Relaxed surfaces of AgMnPO4 (P-1)

Miller indices refer to the conventional cell with roughly a = 5.9 Å, b = 6.7 Å, c = 9.8 Å, alpha = 74.8°, beta = 79.8°, gamma = 77.8°. A slab's termination, or an adsorbate's site, needn't be the most stable one. Unless it was free, the lattice is the bulk crystal's, which may come from another functional.

A (011) slab (8 Ag, 8 Mn, 32 O and 8 P atoms), relaxed in r2SCAN+U:
56
Lattice="5.73 0 0 -0.1855 10.1596 0 0 0 25.0025" pbc="T T F"
O 3.77 6.126 7.123
O 0.943 2.056 7.166
O 0.573 6.814 7.214
O 3.498 1.556 7.26
Mn 4.969 2.917 7.946
P 2.196 1.934 8.022
Mn 2.026 5.384 7.975
P 5.015 6.357 7.959
Ag 1.081 8.928 8.075
Ag 3.947 9.607 8.182
O 5.447 4.962 8.58
O 2.485 3.339 8.664
O 4.742 7.45 9.037
O 2.001 0.808 9.088
O 5.047 2.395 9.926
O 2.363 5.923 9.922
O 4.886 10.047 10.341
O 1.731 8.365 10.351
Ag 5.101 4.686 10.847
P 5.046 1.296 10.985
Ag 2.357 3.55 10.95
P 2.113 6.99 10.973
Mn 5.138 8.053 11.044
Mn 2.138 0.19 11.145
O 3.742 1.414 11.824
O 0.873 6.593 11.83
O 0.579 1.454 11.868
O 3.365 7.16 11.857
O 2.424 4.371 13.075
O 4.991 4.44 13.105
O 5.177 8.831 13.094
O 1.941 9.41 13.106
Mn 0.873 5.643 13.797
Mn 3.404 7.936 13.913
Ag 0.631 2.276 13.99
P 3.69 4.539 13.953
P 0.707 9.003 13.968
Ag 3.618 1.145 14.09
O 3.651 5.941 14.608
O 1.108 7.627 14.578
O 3.709 3.433 15.006
O 0.458 10.059 15.028
O 0.979 5.043 15.862
O 3.784 8.54 15.925
O 0.53 2.503 16.273
O 3.273 0.875 16.362
Ag 4.481 6.328 16.803
P 0.8 3.911 16.922
Ag 1.614 7.123 16.884
Mn 0.961 0.457 16.973
Mn 3.753 2.916 16.993
P 3.514 9.641 16.993
O 5.222 4.261 17.693
O 2.223 9.2 17.745
O 2.058 3.796 17.772
O 4.761 9.88 17.826

A (011) slab (8 Ag, 8 Mn, 32 O and 8 P atoms), relaxed in r2SCAN+U:
56
Lattice="5.73 0 0 -0.1855 10.1596 0 0 0 25.0025" pbc="T T F"
O 3.756 6.128 5.9
O 3.479 1.552 6.033
O 0.92 2.058 5.957
O 0.563 6.807 5.987
Mn 4.94 2.921 6.733
P 5.003 6.362 6.737
P 2.179 1.931 6.803
Mn 2.014 5.385 6.754
Ag 1.121 8.909 6.842
Ag 3.975 9.629 6.943
O 2.487 3.338 7.436
O 5.43 4.97 7.364
O 4.732 7.462 7.808
O 1.989 0.809 7.873
O 5.041 2.397 8.71
O 2.354 5.921 8.702
O 1.718 8.365 9.129
O 4.863 10.049 9.125
Ag 5.072 4.688 9.628
Ag 2.332 3.541 9.73
P 5.039 1.297 9.769
P 2.106 6.99 9.751
Mn 5.135 8.058 9.819
Mn 2.14 0.187 9.928
O 3.739 1.421 10.615
O 0.577 1.452 10.647
O 0.867 6.595 10.61
O 3.361 7.162 10.63
O 2.41 4.39 11.853
O 4.978 4.411 11.883
O 5.17 8.835 11.873
O 1.933 9.404 11.887
Mn 0.845 5.648 12.572
P 3.679 4.537 12.73
Mn 3.396 7.934 12.686
P 0.698 9.006 12.749
Ag 0.655 2.295 12.772
Ag 3.652 1.138 12.872
O 3.677 5.943 13.377
O 1.091 7.63 13.366
O 3.675 3.436 13.786
O 0.452 10.072 13.802
O 0.998 5.03 14.627
O 3.803 8.535 14.692
O 3.294 0.869 15.139
O 0.508 2.499 15.061
Ag 4.555 6.366 15.561
Mn 0.977 0.453 15.748
P 0.81 3.907 15.695
Ag 1.682 7.089 15.658
Mn 3.775 2.914 15.766
P 3.534 9.633 15.764
O 2.069 3.782 16.543
O 5.238 4.281 16.464
O 2.242 9.188 16.513
O 4.78 9.866 16.602

A (011) slab with H added as an adsorbate (8 Ag, 1 H, 8 Mn, 32 O and 8 P atoms, net moment 1 μB), relaxed in r2SCAN+U with the first 18 atoms held:
57
Lattice="5.73 0 0 -0.1855 10.1596 0 0 0 25.0025" pbc="T T F"
O 3.756 6.128 5.9
O 3.479 1.552 6.033
O 0.92 2.058 5.957
O 0.563 6.807 5.987
Mn 4.94 2.921 6.733
P 5.003 6.362 6.737
P 2.179 1.931 6.803
Mn 2.014 5.385 6.754
Ag 1.121 8.909 6.842
Ag 3.975 9.629 6.943
O 2.487 3.338 7.436
O 5.43 4.97 7.364
O 4.732 7.462 7.808
O 1.989 0.809 7.873
O 5.041 2.397 8.71
O 2.354 5.921 8.702
O 1.718 8.365 9.129
O 4.863 10.049 9.125
Ag 5.125 4.698 9.637
Ag 2.349 3.527 9.695
P 5.037 1.296 9.767
P 2.125 6.994 9.753
Mn 5.164 8.06 9.822
Mn 2.122 0.19 9.933
O 3.728 1.416 10.602
O 3.392 7.173 10.614
O 0.562 1.448 10.658
O 0.921 6.61 10.662
O 2.406 4.216 11.829
O 4.959 4.688 11.89
O 5.112 8.882 11.873
O 1.882 9.375 11.903
P 3.652 4.534 12.697
Mn 0.965 5.702 12.667
Mn 3.351 7.916 12.663
Ag 3.738 1.023 12.825
Ag 0.727 2.419 12.781
P 0.626 9.059 12.767
O 3.305 5.886 13.388
O 0.94 7.709 13.474
O 0.571 0.058 13.749
O 3.862 3.4 13.706
O 0.908 4.379 14.43
O 3.638 8.626 14.584
O 3.176 0.872 15.074
Mn 3.987 2.696 15.587
Ag 3.801 6.398 15.719
P 3.402 9.635 15.712
Mn 0.88 0.383 15.78
P 1.052 3.806 15.816
O 0.303 2.44 15.906
Ag 0.706 7.433 15.92
O 2.441 3.702 16.405
O 2.151 9.253 16.538
O 4.655 9.842 16.554
O 0.203 4.784 16.783
H 0.456 4.701 17.711

A (011) slab with H added as an adsorbate (8 Ag, 1 H, 8 Mn, 32 O and 8 P atoms), relaxed in r2SCAN+U with the first 18 atoms held:
57
Lattice="5.73 0 0 -0.1855 10.1596 0 0 0 25.0025" pbc="T T F"
O 3.756 6.128 5.9
O 3.479 1.552 6.033
O 0.92 2.058 5.957
O 0.563 6.807 5.987
Mn 4.94 2.921 6.733
P 5.003 6.362 6.737
P 2.179 1.931 6.803
Mn 2.014 5.385 6.754
Ag 1.121 8.909 6.842
Ag 3.975 9.629 6.943
O 2.487 3.338 7.436
O 5.43 4.97 7.364
O 4.732 7.462 7.808
O 1.989 0.809 7.873
O 5.041 2.397 8.71
O 2.354 5.921 8.702
O 1.718 8.365 9.129
O 4.863 10.049 9.125
Ag 5.114 4.697 9.632
Ag 2.34 3.526 9.692
P 5.035 1.295 9.767
P 2.121 6.994 9.753
Mn 5.156 8.061 9.824
Mn 2.121 0.189 9.934
O 3.726 1.415 10.601
O 3.384 7.172 10.62
O 0.56 1.446 10.658
O 0.912 6.609 10.654
O 2.403 4.213 11.824
O 4.951 4.674 11.882
O 5.104 8.883 11.878
O 1.876 9.382 11.911
Mn 0.955 5.692 12.643
P 3.647 4.529 12.695
Mn 3.345 7.919 12.674
Ag 3.729 1.033 12.83
Ag 0.742 2.407 12.771
P 0.62 9.056 12.771
O 3.308 5.883 13.385
O 0.939 7.697 13.461
O 3.85 3.398 13.708
O 0.562 0.041 13.767
O 0.896 4.346 14.388
O 3.62 8.609 14.616
O 3.155 0.862 15.082
Mn 3.961 2.687 15.591
Ag 3.823 6.386 15.709
P 3.385 9.634 15.733
Mn 0.856 0.375 15.798
P 1.034 3.809 15.789
O 0.283 2.449 15.918
Ag 0.806 7.383 15.87
O 2.419 3.729 16.392
O 2.133 9.257 16.563
O 4.634 9.848 16.576
O 0.172 4.825 16.717
H 0.448 4.807 17.643

A (011) slab with H added as an adsorbate (8 Ag, 1 H, 8 Mn, 32 O and 8 P atoms, net moment 1 μB), relaxed in r2SCAN+U with the first 18 atoms held:
57
Lattice="5.73 0 0 -0.1855 10.1596 0 0 0 25.0025" pbc="T T F"
O 3.756 6.128 5.9
O 3.479 1.552 6.033
O 0.92 2.058 5.957
O 0.563 6.807 5.987
Mn 4.94 2.921 6.733
P 5.003 6.362 6.737
P 2.179 1.931 6.803
Mn 2.014 5.385 6.754
Ag 1.121 8.909 6.842
Ag 3.975 9.629 6.943
O 2.487 3.338 7.436
O 5.43 4.97 7.364
O 4.732 7.462 7.808
O 1.989 0.809 7.873
O 5.041 2.397 8.71
O 2.354 5.921 8.702
O 1.718 8.365 9.129
O 4.863 10.049 9.125
Ag 5.013 4.707 9.615
Ag 2.252 3.516 9.691
P 5.033 1.297 9.766
P 2.107 6.991 9.753
Mn 5.136 8.066 9.834
Mn 2.123 0.184 9.934
O 3.725 1.416 10.6
O 0.874 6.612 10.629
O 3.366 7.16 10.632
O 0.561 1.443 10.658
O 2.31 4.306 11.794
O 4.871 4.59 11.859
O 5.127 8.876 11.921
O 1.908 9.353 11.88
Mn 0.837 5.683 12.607
P 3.565 4.511 12.683
Mn 3.35 7.88 12.7
Ag 3.845 0.978 12.804
Ag 0.715 2.394 12.774
P 0.677 9.028 12.774
O 3.348 5.857 13.425
O 1.002 7.659 13.439
O 3.659 3.343 13.668
O 0.514 10.158 13.797
O 0.692 4.352 14.317
O 3.654 8.492 14.672
O 3.816 0.838 15.056
Ag 4.407 6.323 15.541
Mn 3.431 2.778 15.6
O 1.339 2.375 15.724
P 0.668 3.775 15.719
P 3.609 9.591 15.748
Mn 0.839 0.368 15.833
Ag 1.062 7.549 15.961
O 5.028 3.768 16.369
O 2.284 9.484 16.533
O 1.728 4.534 16.653
O 4.836 9.516 16.657
H 1.514 5.494 16.756

A (011) slab with H added as an adsorbate (8 Ag, 1 H, 8 Mn, 32 O and 8 P atoms, net moment 1 μB), relaxed in r2SCAN+U with the first 18 atoms held:
57
Lattice="5.73 0 0 -0.1855 10.1596 0 0 0 25.0025" pbc="T T F"
O 3.756 6.128 5.9
O 3.479 1.552 6.033
O 0.92 2.058 5.957
O 0.563 6.807 5.987
Mn 4.94 2.921 6.733
P 5.003 6.362 6.737
P 2.179 1.931 6.803
Mn 2.014 5.385 6.754
Ag 1.121 8.909 6.842
Ag 3.975 9.629 6.943
O 2.487 3.338 7.436
O 5.43 4.97 7.364
O 4.732 7.462 7.808
O 1.989 0.809 7.873
O 5.041 2.397 8.71
O 2.354 5.921 8.702
O 1.718 8.365 9.129
O 4.863 10.049 9.125
Ag 5.015 4.707 9.598
Ag 2.295 3.524 9.714
P 5.033 1.297 9.768
P 2.096 6.991 9.751
Mn 5.106 8.054 9.83
Mn 2.136 0.184 9.938
O 3.735 1.413 10.616
O 0.853 6.599 10.602
O 0.568 1.447 10.652
O 3.337 7.155 10.652
O 4.928 4.52 11.825
O 2.377 4.29 11.861
O 5.113 8.809 11.894
O 1.891 9.403 11.904
Mn 0.854 5.652 12.537
Ag 0.901 2.359 12.727
P 3.662 4.513 12.714
Mn 3.333 7.882 12.745
P 0.655 9.002 12.75
Ag 3.926 1.079 12.897
O 3.513 5.88 13.423
O 1.043 7.637 13.392
O 3.787 3.362 13.721
O 0.37 10.083 13.786
O 0.671 4.912 14.474
O 3.41 8.799 14.673
O 1.193 2.493 15.046
O 4.086 1.013 15.43
P 0.838 3.919 15.63
Ag 0.38 7.061 15.612
Mn 0.511 0.63 15.686
Mn 3.55 3.028 15.741
P 3.319 9.777 15.817
Ag 3.529 6.117 15.915
O 5.3 3.803 16.469
O 2.087 4.307 16.464
O 1.968 9.893 16.477
O 4.444 9.386 16.915
H 4.581 8.414 17

A (011) slab with H added as an adsorbate (8 Ag, 1 H, 8 Mn, 32 O and 8 P atoms, net moment 1 μB), relaxed in r2SCAN+U with the first 18 atoms held:
57
Lattice="5.73 0 0 -0.1855 10.1596 0 0 0 25.0025" pbc="T T F"
O 3.756 6.128 5.9
O 3.479 1.552 6.033
O 0.92 2.058 5.957
O 0.563 6.807 5.987
Mn 4.94 2.921 6.733
P 5.003 6.362 6.737
P 2.179 1.931 6.803
Mn 2.014 5.385 6.754
Ag 1.121 8.909 6.842
Ag 3.975 9.629 6.943
O 2.487 3.338 7.436
O 5.43 4.97 7.364
O 4.732 7.462 7.808
O 1.989 0.809 7.873
O 5.041 2.397 8.71
O 2.354 5.921 8.702
O 1.718 8.365 9.129
O 4.863 10.049 9.125
Ag 5.031 4.707 9.62
Ag 2.269 3.517 9.69
P 5.035 1.297 9.766
P 2.11 6.992 9.754
Mn 5.141 8.067 9.835
Mn 2.126 0.184 9.934
O 3.727 1.417 10.6
O 0.881 6.613 10.634
O 3.371 7.162 10.629
O 0.563 1.443 10.656
O 2.317 4.304 11.792
O 4.879 4.597 11.866
O 5.133 8.882 11.922
O 1.913 9.351 11.88
Mn 0.85 5.689 12.618
P 3.57 4.514 12.684
Mn 3.354 7.884 12.694
Ag 3.842 0.982 12.802
Ag 0.726 2.393 12.771
P 0.682 9.031 12.777
O 3.342 5.859 13.424
O 1.003 7.666 13.45
O 3.663 3.348 13.671
O 0.712 0.008 13.794
O 0.7 4.328 14.314
O 3.676 8.492 14.654
O 3.841 0.836 15.055
Mn 3.463 2.775 15.6
Ag 4.358 6.294 15.552
P 0.694 3.777 15.726
P 3.624 9.583 15.733
Mn 0.855 0.386 15.827
O 1.38 2.385 15.763
Ag 0.961 7.594 16.008
O 5.055 3.754 16.381
O 2.297 9.478 16.516
O 1.742 4.575 16.637
O 4.856 9.504 16.643
H 1.517 5.537 16.705

A (011) slab (8 Ag, 8 Mn, 32 O and 8 P atoms), relaxed in r2SCAN+U with the first 18 atoms held:
56
Lattice="5.73 0 0 -0.1855 10.1596 0 0 0 25.0025" pbc="T T F"
O 3.756 6.128 5.9
O 3.479 1.552 6.033
O 0.92 2.058 5.957
O 0.563 6.807 5.987
Mn 4.94 2.921 6.733
P 5.003 6.362 6.737
P 2.179 1.931 6.803
Mn 2.014 5.385 6.754
Ag 1.121 8.909 6.842
Ag 3.975 9.629 6.943
O 2.487 3.338 7.436
O 5.43 4.97 7.364
O 4.732 7.462 7.808
O 1.989 0.809 7.873
O 5.041 2.397 8.71
O 2.354 5.921 8.702
O 1.718 8.365 9.129
O 4.863 10.049 9.125
Ag 4.965 4.724 9.583
Ag 2.216 3.499 9.684
P 5.024 1.296 9.765
P 2.103 6.991 9.753
Mn 5.127 8.068 9.844
Mn 2.111 0.172 9.949
O 3.713 1.409 10.593
O 0.863 6.623 10.621
O 3.356 7.168 10.637
O 0.549 1.433 10.665
O 2.321 4.369 11.741
O 4.874 4.548 11.797
O 1.898 9.353 11.935
O 5.127 8.839 11.96
P 3.576 4.505 12.633
Mn 0.813 5.674 12.563
Mn 3.338 7.87 12.72
Ag 3.831 0.967 12.812
Ag 0.695 2.379 12.753
P 0.667 9.003 12.829
O 3.437 5.847 13.402
O 1.025 7.639 13.489
O 3.623 3.315 13.601
O 0.465 10.14 13.84
O 0.692 4.245 14.141
O 3.85 8.432 14.722
O 3.47 0.773 15.069
Ag 4.491 6.294 15.513
Mn 3.425 2.85 15.563
P 0.71 3.975 15.656
Mn 1.007 0.411 15.835
P 3.62 9.562 15.757
O 1.331 2.546 15.887
O 4.988 4.027 16.204
Ag 1.72 7.092 16.189
O 1.631 4.966 16.371
O 2.303 9.209 16.526
O 4.845 9.745 16.637
